Relaxed surfaces of ZrSn3O8 (P21212)

Miller indices refer to the conventional cell with roughly a = 5.2 Å, b = 4.8 Å, c = 11.5 Å. A slab's termination, or an adsorbate's site, needn't be the most stable one. Unless it was free, the lattice is the bulk crystal's, which may come from another functional.

A (112) slab (64 O, 24 Sn and 8 Zr atoms), relaxed in PBEsol with the first 40 atoms held:
96
Lattice="7.1175 0 0 -0.5762 13.4876 0 0 0 26.5397" pbc="T T F"
O 3.184 2.858 11.02
O 6.484 9.599 11.002
Zr 5.194 3.023 11.545
Sn 6.829 6.362 11.525
Sn 1.347 9.729 11.522
Sn 2.983 13.11 11.527
O 0.087 2.479 11.632
O 3.328 9.205 11.638
O 5.111 0.89 11.898
O 1.251 7.63 11.938
Sn 0 0.378 11.995
Sn 1.635 3.758 12
Sn 3.271 7.126 11.997
Zr 4.906 10.465 11.977
O 2.006 0.52 12.497
O 5.29 7.298 12.475
O 3.08 5.203 12.642
O 6.316 11.953 12.665
O 0.19 4.978 13.006
O 3.496 11.746 13.001
O 1.114 9.992 13.534
O 4.949 3.242 13.566
O 2.168 3.063 13.856
O 5.427 9.78 13.875
O 7.031 0.992 14.037
O 3.214 7.733 14.018
Sn 3.559 4.496 14.542
Sn 5.194 7.864 14.539
Sn -0.288 11.244 14.544
O 3.934 0.614 14.649
Zr 1.923 1.157 14.562
O 0.057 7.34 14.655
O 1.265 12.512 14.915
Sn 5.482 1.893 15.017
Sn 0 5.26 15.014
O 5.098 5.764 14.955
Zr 1.635 8.599 14.994
Sn 3.271 12 15.012
O 2.02 5.432 15.492
O 5.277 12.142 15.513
O 1.159 0.184 7.592
O 4.528 7.095 7.596
O 5.431 0.051 7.802
O 1.664 6.764 7.817
O 2.768 11.503 7.88
O 6.509 4.711 7.961
O 3.334 4.246 8.429
O 6.576 10.947 8.361
Zr 1.234 4.987 8.523
Sn 4.612 11.711 8.53
Sn 6.857 1.244 8.573
O 1.247 2.726 8.649
Sn 3.015 8.041 8.553
Sn 4.943 5.571 8.836
O 4.475 9.52 8.832
Zr 1.18 12.245 8.768
Sn 3.219 2.26 9.066
Sn 6.46 8.988 9.051
O 1.429 9.155 9.342
O 5.279 2.364 9.396
O 3.057 0.336 9.644
O 6.429 7.059 9.619
O 3.511 6.751 10.051
O -0.329 13.472 10.061
O 1.126 5.103 10.542
O 4.421 11.858 10.548
O 5.461 4.897 10.78
O 1.625 11.613 10.817
O 6.871 3.353 15.709
O 3.029 10.106 15.745
O 3.965 3.118 15.998
O 0.182 9.837 15.961
O 1.585 1.454 16.52
O 4.916 8.149 16.503
O 5.827 1.193 16.829
O 2.103 7.893 16.905
O -0.063 5.859 17.103
O 3.236 12.629 17.159
Sn 1.926 5.93 17.468
Zr 5.358 12.804 17.556
Sn 0.104 2.598 17.682
Sn 3.492 9.465 17.704
O 0.173 12.08 17.652
Sn 2.155 0.115 17.932
Sn 3.785 3.25 18.014
O 3.8 5.405 17.997
Sn 0.099 9.998 17.969
O 1.722 3.865 18.111
Zr 5.414 6.984 18.05
O 5.174 10.709 18.079
O 5.683 3.495 18.602
O 1.946 10.291 18.645
O 0.323 0.793 18.72
O -0.284 8.199 18.693
O 3.399 1.442 18.801
O 4.021 8.01 18.959

A (012) slab (48 O, 18 Sn and 6 Zr atoms), relaxed in PBEsol:
72
Lattice="5.2326 0 0 0 14.9902 0 0 0 24.8803" pbc="T T F"
O 3.58 8.171 7.517
O 3.74 0.532 7.569
O 1.655 4.301 7.577
O 1.333 12.29 7.63
O 0.989 1.491 8.183
O 4.382 5.295 8.201
O 0.867 9.143 8.191
O 4.14 12.764 8.238
Zr 0.028 14.493 8.163
Sn 0.147 3.327 8.346
Sn 5.098 7.214 8.29
Sn 5.231 10.981 8.333
O 1.667 6.766 9.034
O 3.582 2.952 9.127
O 3.431 10.497 9.145
Zr 2.614 4.921 9.22
Sn 2.73 1.09 9.257
Sn 2.589 8.654 9.263
O 1.744 14.276 9.345
Sn 2.53 12.424 9.389
O 4.432 0.09 9.995
O 0.961 3.917 10.111
O 4.247 7.628 10.093
O 0.9 11.387 10.108
O 1.774 1.339 11.1
O 1.699 8.801 11.132
O 3.497 5.009 11.185
O 3.531 12.521 11.208
Sn 0.08 0.334 11.804
O 4.392 2.263 11.93
Sn 5.215 4.128 11.877
O 0.895 6.041 11.936
Sn 5.228 7.857 11.883
Zr 0.005 11.566 11.946
O 4.319 9.738 11.967
O 0.949 13.507 12.043
O 3.565 14.92 12.837
Zr 2.622 1.871 12.935
O 1.703 3.699 12.913
O 3.511 7.396 12.944
Sn 2.611 5.58 12.998
Sn 2.598 9.309 13.003
O 1.776 11.174 12.95
Sn 2.696 13.104 13.076
O 0.915 0.916 13.672
O 4.315 4.637 13.748
O 0.88 8.428 13.695
O 4.39 12.098 13.78
O 3.516 2.05 14.773
O 1.631 5.809 14.787
O 3.577 9.52 14.769
O 1.816 13.347 14.885
Sn 5.146 1.013 15.491
O 4.36 14.151 15.535
Sn 5.205 4.783 15.617
Sn 0.113 12.348 15.624
O 0.815 2.941 15.736
Zr 5.231 8.517 15.661
O 4.283 6.671 15.846
O 0.966 10.486 15.753
Sn 2.615 2.456 16.547
Sn 2.763 10.11 16.534
O 1.524 0.673 16.643
Sn 2.482 6.223 16.591
O 3.483 4.294 16.689
O 1.766 8.142 16.679
O 3.605 11.947 16.697
Zr 2.645 13.934 16.717
O 3.949 1.147 17.25
O 4.272 9.136 17.303
O 1.123 12.905 17.311
O 0.964 5.266 17.363

A (104) slab (80 O, 30 Sn and 10 Zr atoms), relaxed in PBEsol:
120
Lattice="4.8248 0 0 0 23.8677 0 0 0 26.9201" pbc="T T F"
O 1.677 2.154 7.411
O 0.627 8.147 7.405
O 0.81 20.098 7.41
O 1.137 5.236 7.546
O 1.372 11.171 7.514
O 1.677 14.108 7.454
O 0.929 17.149 7.511
O 1.389 23.13 7.471
Zr 2.211 15.825 8.192
Sn 2.268 3.801 8.319
Sn 0.132 9.838 8.297
Sn 0.189 21.769 8.259
Zr 0.145 6.601 8.546
Sn 2.312 0.644 8.581
Sn 2.302 12.583 8.597
Sn 0.085 18.606 8.576
O 3.579 2.32 9.137
O 3.654 8.365 9.139
O 3.564 14.26 9.101
O 3.698 20.282 9.108
O 3.464 5.223 9.229
O 3.758 11.26 9.234
O 3.485 17.253 9.2
O 3.763 23.167 9.208
O 1.306 15.837 10.014
O 1.259 3.907 10.101
O 1.105 9.877 10.107
O 1.102 21.829 10.092
O 1.14 0.866 10.244
O 1.332 6.828 10.164
O 1.097 12.795 10.22
O 1.325 18.785 10.189
Sn 2.455 8.487 10.734
Sn 4.766 14.449 10.689
Zr 2.488 20.447 10.71
Sn 4.77 2.503 10.754
Sn 2.423 5.287 11.128
Sn 2.436 17.234 11.1
Zr 4.81 11.248 11.197
Sn 0.02 23.193 11.161
O 3.727 0.951 11.688
O 3.55 6.931 11.653
O 3.687 12.914 11.689
O 3.56 18.879 11.657
O 3.712 15.828 11.811
O 3.65 3.841 11.874
O 3.49 9.848 11.876
O 3.545 21.806 11.859
O 1.318 8.519 12.545
O 1.058 14.472 12.515
O 1.016 2.528 12.577
O 1.364 20.452 12.573
O 1.114 5.437 12.706
O 1.322 11.401 12.738
O 1.118 17.369 12.671
O 1.326 23.331 12.737
Zr 2.4 1.168 13.24
Sn 0.01 7.119 13.231
Sn 2.381 13.085 13.24
Sn 0.04 19.052 13.218
Sn 4.793 3.9 13.68
Sn 2.423 9.866 13.689
Zr 4.813 15.817 13.68
Sn 2.452 21.8 13.702
O 3.734 5.584 14.182
O 3.526 11.548 14.214
O 3.738 17.521 14.183
O 3.531 23.484 14.249
O 3.429 14.457 14.343
O 3.777 20.4 14.348
O 3.47 2.513 14.405
O 3.73 8.466 14.375
O 1.078 7.137 15.044
O 1.238 13.143 15.046
O 1.3 1.157 15.109
O 1.132 19.047 15.061
O 1.275 4.071 15.231
O 1.315 16.034 15.232
O 1.138 10.054 15.267
O 1.148 21.973 15.263
Zr 2.398 5.737 15.723
Sn 0.01 11.698 15.792
Sn 2.432 17.659 15.759
Sn 0.024 23.618 15.821
Sn 2.353 2.536 16.231
Sn 0.043 8.498 16.187
Sn 2.358 14.482 16.166
Zr 0.076 20.406 16.21
O 3.51 4.19 16.7
O 3.553 16.118 16.676
O 3.738 22.067 16.731
O 3.518 7.108 16.813
O 3.745 10.157 16.756
O 3.671 13.077 16.819
O 3.515 19.024 16.828
O 3.718 1.148 16.906
O 1.345 5.725 17.686
O 1.052 11.762 17.692
O 1.35 17.686 17.712
O 1.073 23.599 17.72
O 1.152 2.724 17.819
O 1.241 8.62 17.781
O 1.167 14.664 17.783
O 1.285 20.571 17.812
Sn 4.715 4.402 18.323
Sn 4.724 16.341 18.339
Sn 2.497 22.247 18.344
Zr 2.557 10.384 18.374
Sn 2.544 7.147 18.623
Sn 4.681 13.184 18.602
Zr 4.624 1.16 18.728
Sn 2.602 19.083 18.661
O 3.784 5.814 19.406
O 3.55 11.749 19.374
O 3.802 17.722 19.449
O 3.342 23.703 19.409
O 4.09 2.877 19.466
O 3.039 8.838 19.515
O 4.09 14.83 19.51
O 3.223 20.754 19.51

A (102) slab (48 O, 18 Sn and 6 Zr atoms), relaxed in PBEsol:
72
Lattice="4.8248 0 0 0 15.5277 0 0 0 26.0931" pbc="T T F"
O 1.75 7.917 7.318
O 1.803 0.248 7.362
O 3.607 4.779 7.994
O 3.648 12.642 7.955
O 1.084 10.876 8.217
O 0.974 3.196 8.293
Sn 2.561 6.361 8.254
Sn 2.609 14.224 8.289
Zr 2.284 1.801 8.531
Sn 2.263 9.376 8.619
O 3.797 0.177 8.947
O 3.72 7.862 8.985
O 1.056 13.754 9.44
O 1.075 6.004 9.547
Zr 4.792 11.903 9.472
Sn 4.768 4.208 9.662
O 3.478 2.69 10.029
O 3.446 10.399 9.959
O 1.393 1.117 10.243
O 1.306 8.856 10.344
Sn 4.77 7.402 10.645
Sn 4.823 15.169 10.563
O 3.617 13.446 10.709
O 3.655 5.646 10.768
O 1.256 11.61 11.237
O 1.243 3.859 11.303
Sn 2.401 2.129 11.767
Sn 2.366 9.911 11.776
O 3.694 0.587 12.005
O 3.623 8.326 12.067
Sn 2.336 13.029 12.244
O 1.045 14.615 12.233
Zr 2.32 5.295 12.306
O 0.981 6.839 12.326
O 3.474 3.546 12.82
O 3.475 11.309 12.775
O 1.061 1.744 13.273
O 1.063 9.509 13.318
Sn 4.748 7.788 13.849
O 3.394 13.978 13.767
Zr 4.732 15.523 13.787
O 3.458 6.202 13.86
O 1.211 12.492 14.026
O 1.282 4.702 14.088
Sn 4.813 3.16 14.326
Sn 4.778 10.906 14.317
O 3.656 1.431 14.79
O 3.668 9.208 14.856
O 1.243 15.172 15.325
O 1.205 7.372 15.384
Sn 2.358 13.416 15.448
Sn 2.411 5.648 15.531
O 3.718 11.961 15.749
O 3.805 4.172 15.851
O 1.066 2.599 16.064
O 1.033 10.418 16.135
Sn 2.356 1.082 16.431
O 3.487 14.814 16.546
Zr 2.379 8.914 16.622
O 3.469 7.063 16.653
O 1.385 5.113 17.146
O 1.308 12.956 17.108
Sn 4.675 11.441 17.474
Zr 4.696 3.488 17.562
O 3.387 2.094 17.8
Sn 0.196 6.593 17.804
Sn 0.149 14.456 17.839
O 3.497 9.941 17.877
O 1.195 0.511 18.1
O 1.236 8.176 18.138
O 4.215 5.042 18.731
O 4.162 12.9 18.775

A (001) slab (16 O, 6 Sn and 2 Zr atoms), relaxed in PBEsol with the first 12 atoms held:
24
Lattice="4.8248 0 0 0 5.2326 0 0 0 25.2894" pbc="T T F"
O 1.067 0.907 10.375
O 3.757 4.326 10.375
Sn 0 2.616 10.76
Zr 2.412 0 11.625
O 3.511 1.722 12.041
O 1.314 3.511 12.041
O 1.311 0.903 13.253
O 3.514 4.33 13.253
Sn 2.412 2.616 13.638
Sn 0 0 14.527
O 3.724 1.713 14.912
O 1.101 3.519 14.912
O 1.224 1.138 7.464
O 3.6 4.095 7.464
Sn 2.412 2.616 8.07
Sn 0 0 8.711
O 3.679 1.625 9.23
O 1.146 3.608 9.23
O 1.099 0.972 16.074
O 3.726 4.261 16.074
Zr 0 2.616 16.648
Sn 2.412 0 17.174
O 3.569 1.472 17.783
O 1.255 3.76 17.783

A (100) slab (32 O, 12 Sn and 4 Zr atoms), relaxed in PBEsol:
48
Lattice="4.8248 0 0 0 11.4712 0 0 0 24.6836" pbc="T T F"
O 3.84 1.049 7.521
O 3.804 6.844 7.508
O 3.385 9.711 7.514
O 3.539 3.923 7.574
Zr 2.649 2.395 8.339
Sn 4.636 5.338 8.471
Sn 2.614 8.16 8.451
Sn 4.623 10.98 8.471
O 1.009 3.701 9.147
O 1.354 0.718 9.177
O 1.396 6.539 9.193
O 0.978 9.335 9.186
O 3.482 2.11 10.148
O 3.719 4.969 10.241
O 3.69 10.66 10.248
O 3.483 7.804 10.251
Sn 2.33 0.477 11.004
Sn 0.06 3.367 10.958
Sn 2.373 6.227 11.05
Zr 0.057 9.045 11.061
O 1.308 2.062 11.877
O 1.134 4.901 11.921
O 1.359 7.794 11.973
O 1.077 10.658 11.957
O 3.489 0.813 12.726
O 3.771 3.678 12.71
O 3.547 6.57 12.763
O 3.721 9.409 12.806
Zr 2.469 2.427 13.623
Sn 4.785 5.245 13.633
Sn 2.473 8.104 13.726
Sn 4.743 10.994 13.68
O 1.278 0.811 14.435
O 1.07 3.668 14.433
O 1.307 6.502 14.442
O 1.07 9.361 14.536
O 3.39 2.136 15.497
O 3.808 4.932 15.491
O 3.422 7.771 15.536
O 3.766 10.754 15.507
Sn 2.211 0.492 16.213
Sn 0.202 3.311 16.233
Sn 2.224 6.133 16.212
Zr 0.237 9.076 16.344
O 1.127 7.549 17.109
O 0.973 1.76 17.17
O 1.392 4.627 17.176
O 1.428 10.423 17.163

A (016) slab (96 O, 36 Sn and 12 Zr atoms), relaxed in PBEsol:
144
Lattice="5.2326 0 0 0 31.1389 0 0 0 25.4102" pbc="T T F"
O 1.191 1.049 7.471
O 4.005 8.694 7.542
O 1.219 16.395 7.523
O 3.887 24.279 7.519
O 3.309 27.172 8.214
O 4.025 30.052 8.248
O 1.26 6.743 8.303
Zr 4.921 10.282 8.289
O 3.482 11.558 8.286
O 4.125 14.395 8.313
O 1.798 19.221 8.336
O 1.173 22.207 8.335
Sn 4.763 25.872 8.375
Sn 0.301 2.544 8.484
O 1.625 4.021 8.526
Sn 0.337 17.932 8.485
Sn 2.575 0.168 8.583
Sn 2.654 15.617 8.629
Sn 2.682 7.973 8.808
Zr 2.524 23.544 8.753
O 3.695 1.787 8.937
O 3.727 17.297 8.934
O 1.344 25.2 8.88
O 1.559 9.615 8.969
O 4.417 4.174 9.193
O 0.732 12.021 9.246
O 0.592 27.62 9.182
O 4.536 19.708 9.252
Zr 0.407 5.75 9.767
Sn 0.205 21.419 9.9
Sn 2.318 26.81 9.934
Sn 4.935 29.291 9.885
O 3.861 6.908 9.999
Sn 2.464 11.216 9.982
Sn 5.027 13.65 9.962
O 1.558 14.736 10.034
Zr 2.788 18.972 10.039
O 3.7 22.482 10
O 1.467 30.412 9.975
Sn 2.803 3.371 10.109
O 4.182 9.758 10.135
O 1.169 2.006 10.246
O 3.923 25.269 10.153
O 1.111 17.528 10.31
O 1.814 20.57 10.849
O 3.336 28.339 10.817
O 1.939 4.979 10.945
O 3.406 12.76 10.878
O 1.128 23.148 10.921
O 1.281 7.522 10.954
O 4.11 30.869 11.033
O 4.158 15.286 11.084
Sn 0.121 9.064 11.711
O 1.724 10.358 11.695
Sn 5.196 24.689 11.745
O 1.552 26.002 11.655
Zr 0.053 1.272 11.843
O 3.663 2.556 11.777
O 4.664 5.392 11.826
O 3.537 18.07 11.812
O 0.693 28.848 11.792
Sn 2.936 6.511 11.91
O 0.731 13.225 11.894
Sn 5.187 16.887 11.892
O 4.478 20.936 11.853
Sn 2.755 22.096 11.876
Sn 2.455 29.909 11.873
Zr 2.468 14.339 11.984
O 3.668 8.282 12.541
O 3.547 23.8 12.555
O 1.748 0.479 12.65
O 1.627 16.052 12.672
O 4.243 26.301 12.739
O 4.365 10.735 12.76
O 1.051 2.932 12.869
O 0.93 18.553 12.855
Zr 5.084 28.014 13.426
Sn 0.32 4.703 13.5
Sn 5.072 12.443 13.538
Sn 0.139 20.257 13.534
Sn 2.57 25.466 13.518
O 3.347 29.128 13.516
O 2.048 5.822 13.584
O 1.047 8.658 13.634
Zr 2.669 9.942 13.567
O 3.309 13.505 13.618
O 1.861 21.417 13.557
O 0.921 24.283 13.598
O 4.34 0.856 13.715
Sn 2.737 2.15 13.7
Sn 2.58 17.664 13.666
O 4.168 16.351 13.755
O 1.541 27.067 14.326
O 1.494 11.484 14.377
O 3.897 3.692 14.456
O 4.555 6.235 14.465
O 3.744 19.205 14.489
O 0.79 29.592 14.532
O 0.72 14.014 14.593
O 4.431 21.783 14.561
O 3.727 24.825 15.101
O 3.786 9.208 15.165
O 1.566 1.456 15.275
Sn 0.186 7.842 15.301
O 1.307 17.084 15.257
Sn 5.08 -0.002 15.429
O 1.245 4.305 15.411
O 4.083 11.94 15.435
O 1.084 19.871 15.41
Zr 0.172 23.38 15.371
O 4.174 27.616 15.376
Sn 2.41 28.702 15.448
Sn 2.319 13.062 15.525
Sn 4.934 15.543 15.476
Sn 2.821 20.934 15.51
Zr 3.023 5.464 15.644
O 1.801 7.04 16.218
O 3.209 14.733 16.228
O 1.92 22.645 16.158
O 3.348 30.332 16.165
O 4.175 1.599 16.442
O 1.079 9.427 16.473
O 3.96 17.152 16.53
O 1.111 25.056 16.476
Sn 0.066 3.241 16.602
Zr 5.141 18.808 16.657
Sn 5.192 11.045 16.827
Sn 0.037 26.736 16.781
O 4.242 7.193 16.885
Sn 2.917 8.669 16.927
Sn 2.953 24.42 16.925
Sn 2.147 16.481 17.036
Zr 2.304 0.931 17.121
O 3.877 4.471 17.107
O 3.789 20.146 17.075
O 4.414 23.132 17.075
O 1.509 27.958 17.097
O 0.866 30.795 17.124
O 1.409 12.301 17.163
O 0.693 15.181 17.196
O 1.388 2.519 17.868
O 3.807 10.165 17.94
O 1.27 18.074 17.892
O 3.835 25.958 17.887

A (101) slab (48 O, 18 Sn and 6 Zr atoms), relaxed in PBEsol:
72
Lattice="4.8248 0 0 0 12.6083 0 0 0 29.2738" pbc="T T F"
O 3.789 6.01 7.346
O 1.117 8.687 7.812
Sn 2.445 7.299 7.924
O 3.65 10.41 8.144
O 1.748 0.948 8.453
O 3.462 3.336 8.586
Sn 2.63 11.87 8.899
Sn 4.547 4.909 8.954
O 1.354 6.135 9.174
Zr 0.024 9.368 9.419
O 3.514 7.792 9.545
Zr 2.405 2.24 9.849
O 1.083 11.102 9.884
O 3.786 0.493 9.956
O 0.918 3.686 10.224
O 3.658 5.283 10.714
Sn 2.338 6.767 11.01
O 1.282 8.548 10.974
O 3.673 10.44 11.002
Sn 0.044 12.194 11.36
O 1.388 1.084 11.494
O 3.458 2.596 11.721
Sn 4.796 4.065 12.04
O 1.102 5.884 12.311
O 3.487 7.797 12.349
Sn 2.399 9.603 12.384
O 1.086 11.104 12.769
O 3.714 12.566 13.013
Sn 2.413 1.509 13.228
O 1.29 3.303 13.378
O 3.744 5.152 13.464
Sn 4.779 6.969 13.689
O 1.234 8.539 13.891
O 3.444 9.962 14.125
Zr 4.785 11.459 14.517
O 1.088 0.709 14.607
O 3.501 2.548 14.667
Zr 2.372 4.407 14.757
O 1.031 5.903 15.149
O 3.646 7.327 15.383
Sn 2.367 8.896 15.585
O 1.332 10.714 15.809
O 3.702 12.563 15.895
Sn 0.001 1.749 16.046
O 1.301 3.3 16.261
O 3.499 4.761 16.505
Sn 4.812 6.263 16.89
O 1.075 8.069 16.925
O 3.514 9.982 16.963
Sn 2.384 11.8 17.233
O 1.045 0.661 17.553
O 3.8 2.173 17.78
Sn 2.456 3.671 17.913
O 1.26 5.426 18.272
O 3.694 7.317 18.3
Sn 4.75 9.098 18.263
O 1.245 10.582 18.56
O 3.331 12.18 19.05
O 1.374 2.764 19.318
Zr 4.817 1.018 19.425
O 3.495 4.764 19.389
O 1.101 8.074 19.729
Zr 2.436 6.498 19.855
O 3.766 9.73 20.1
Sn 2.134 10.957 20.32
Sn 0.217 3.996 20.375
O 1.049 12.529 20.688
O 4.16 2.309 20.82
O 1.237 5.456 21.13
Sn 0.032 8.567 21.349
O 3.53 7.179 21.462
O 1.377 9.856 21.928
